Relaxed surfaces of Al3Ir3WSi2 (Cmmm)

Miller indices refer to the conventional cell with roughly a = 25.9 Å, b = 4.3 Å, c = 4.3 Å. A slab's termination, or an adsorbate's site, needn't be the most stable one. Unless it was free, the lattice is the bulk crystal's, which may come from another functional.

A (100) slab (6 Al, 6 Ir, 4 Si and 2 W atoms), relaxed in r2SCAN:
18
Lattice="4.339 0 0 0 4.3534 0 0 0 26.2928" pbc="T T F"
Si 0 0 7.413
Si 2.169 2.177 7.425
W 2.169 0 8.411
Ir 0 2.177 8.74
Al 0 0 10.21
Al 2.169 2.177 10.212
Ir 2.169 0 11.621
Ir 0 2.177 11.704
Al 0 0 13.146
Al 2.169 2.177 13.146
Ir 0 2.177 14.589
Ir 2.169 0 14.672
Al 0 0 16.083
Al 2.169 2.177 16.08
Ir 0 2.177 17.553
W 2.169 0 17.882
Si 0 0 18.88
Si 2.169 2.177 18.867

A (100) slab with CO added as an adsorbate (12 Al, 1 C, 12 Ir, 1 O, 8 Si and 4 W atoms), relaxed in r2SCAN with the first 20 atoms held:
38
Lattice="4.339 4.3534 0 -4.339 4.3534 0 0 0 26.2928" pbc="T T F"
Si 0 0 6.163
Si -2.169 2.177 6.175
Si 2.169 2.177 6.175
Si 0 4.353 6.163
W -2.169 4.353 7.161
W 2.169 4.353 7.161
Ir 0 2.177 7.49
Ir 0 6.53 7.49
Al 0 0 8.96
Al -2.169 2.177 8.962
Al 2.169 2.177 8.962
Al 0 4.353 8.96
Ir -2.169 4.353 10.371
Ir 2.169 4.353 10.371
Ir 0 2.177 10.454
Ir 0 6.53 10.454
Al 0 0 11.896
Al -2.169 2.177 11.896
Al 2.169 2.177 11.896
Al 0 4.353 11.896
Ir -0.005 2.182 13.343
Ir 0 6.53 13.327
Ir -2.17 4.353 13.395
Ir 2.173 4.351 13.4
Al 0.015 4.364 14.862
Al -2.161 6.532 14.862
Al 2.159 6.515 14.861
Al -0.001 8.696 14.864
Ir 0.019 2.16 16.248
Ir 0.016 6.509 16.237
W -2.193 4.373 16.612
W 2.228 4.302 16.707
Si -0.01 4.387 17.559
Si 2.129 6.542 17.561
Si 0.036 0.298 17.926
Si 1.908 2.145 17.906
C 0.704 1.506 19.373
O 0.479 1.748 20.508

A (100) slab (12 Al, 12 Ir, 8 Si and 4 W atoms), relaxed in r2SCAN with the first 20 atoms held:
36
Lattice="4.339 4.3534 0 -4.339 4.3534 0 0 0 26.2928" pbc="T T F"
Si 0 0 6.163
Si -2.169 2.177 6.175
Si 2.169 2.177 6.175
Si 0 4.353 6.163
W -2.169 4.353 7.161
W 2.169 4.353 7.161
Ir 0 2.177 7.49
Ir 0 6.53 7.49
Al 0 0 8.96
Al -2.169 2.177 8.962
Al 2.169 2.177 8.962
Al 0 4.353 8.96
Ir -2.169 4.353 10.371
Ir 2.169 4.353 10.371
Ir 0 2.177 10.454
Ir 0 6.53 10.454
Al 0 0 11.896
Al -2.169 2.177 11.896
Al 2.169 2.177 11.896
Al 0 4.353 11.896
Ir 0 2.18 13.338
Ir 0 6.534 13.338
Ir -2.169 4.356 13.425
Ir 2.17 4.356 13.425
Al 0 0.005 14.834
Al -2.168 2.18 14.83
Al 2.169 2.181 14.829
Al 0 4.358 14.834
Ir 0.001 2.175 16.301
Ir 0 6.53 16.301
W -2.169 4.354 16.634
W 2.171 4.353 16.633
Si 0 0.015 17.639
Si 0.001 4.361 17.629
Si -2.165 6.53 17.616
Si 2.163 6.53 17.611
